Relaxed surfaces of Ti3WC4 (I4/mmm)

Miller indices refer to the conventional cell with roughly a = 4.3 Å, c = 8.6 Å. A slab's termination, or an adsorbate's site, needn't be the most stable one. Unless it was free, the lattice is the bulk crystal's, which may come from another functional.

A (001) slab (12 C, 9 Ti and 3 W atoms), relaxed in r2SCAN with the first 8 atoms held:
24
Lattice="4.3204 0 0 0 4.3204 0 0 0 25.5752" pbc="T T F"
W 0 0 11.7
C 2.16 0 11.7
C 0 2.16 11.7
Ti 2.16 2.16 11.7
C 0 0 13.875
Ti 2.16 0 13.865
Ti 0 2.16 13.865
C 2.16 2.16 13.854
C 2.16 0 7.336
C 0 2.16 7.336
Ti 0 0 7.484
W 2.16 2.16 7.522
C 0 0 9.513
C 2.16 2.16 9.515
Ti 2.16 0 9.579
Ti 0 2.16 9.579
Ti 0 0 15.988
C 2.16 0 16.041
C 0 2.16 16.041
W 2.16 2.16 16.024
Ti 2.16 0 18.111
Ti 0 2.16 18.111
C 0 0 18.21
C 2.16 2.16 18.205

A (301) slab (32 C, 24 Ti and 8 W atoms), relaxed in r2SCAN with the first 24 atoms held:
64
Lattice="4.3204 0 0 -2.1602 13.1677 0 0 0 25.7516" pbc="T T F"
C 0 8.188 10.922
W 2.16 8.188 10.922
Ti 0 10.323 11.277
C 2.16 10.334 11.278
C 0 12.459 11.632
Ti 2.16 12.459 11.632
C 0 1.416 11.985
Ti 2.16 1.427 11.987
W 0 3.562 12.342
C 2.16 3.562 12.342
C 0 5.708 12.699
Ti 2.16 5.698 12.697
Ti 0 7.833 13.052
C 2.16 7.833 13.052
C 0 9.958 13.406
Ti 2.16 9.969 13.408
W 0 12.105 13.763
C 2.16 12.105 13.763
Ti 0 1.072 14.118
C 2.16 1.083 14.12
C 0 3.208 14.473
Ti 2.16 3.208 14.473
Ti 0 5.343 14.828
C 2.16 5.333 14.826
C 2.16 0.188 7.37
Ti 0 0.292 7.412
C 0 2.233 7.696
Ti 2.16 2.248 7.843
C 2.16 4.33 8.065
W 0 4.309 8.279
C 0 6.422 8.401
Ti 2.16 6.404 8.529
C 2.16 8.55 8.785
Ti 0 8.518 8.879
C 0 10.646 9.118
Ti 2.16 10.609 9.241
W 0 12.739 9.308
C 2.16 12.804 9.382
Ti 0 1.769 9.908
C 2.16 1.804 9.852
C 0 3.939 10.213
Ti 2.16 3.95 10.271
Ti 0 6.087 10.642
C 2.16 6.06 10.552
W 2.16 7.471 15.117
C 0 7.45 15.202
Ti 0 9.558 15.459
C 2.16 9.6 15.542
Ti 2.16 11.725 15.828
C 0 11.732 15.883
C 0 0.729 16.353
Ti 2.16 0.811 16.368
W 0 2.956 16.458
C 2.16 2.905 16.641
Ti 2.16 5.011 16.865
C 0 4.961 16.999
Ti 0 7.12 17.234
C 2.16 7.102 17.323
Ti 2.16 9.221 17.558
C 0 9.21 17.709
W 0 11.329 17.809
C 2.16 11.316 18.015
Ti 0 0.107 18.327
C 2.16 0.133 18.413
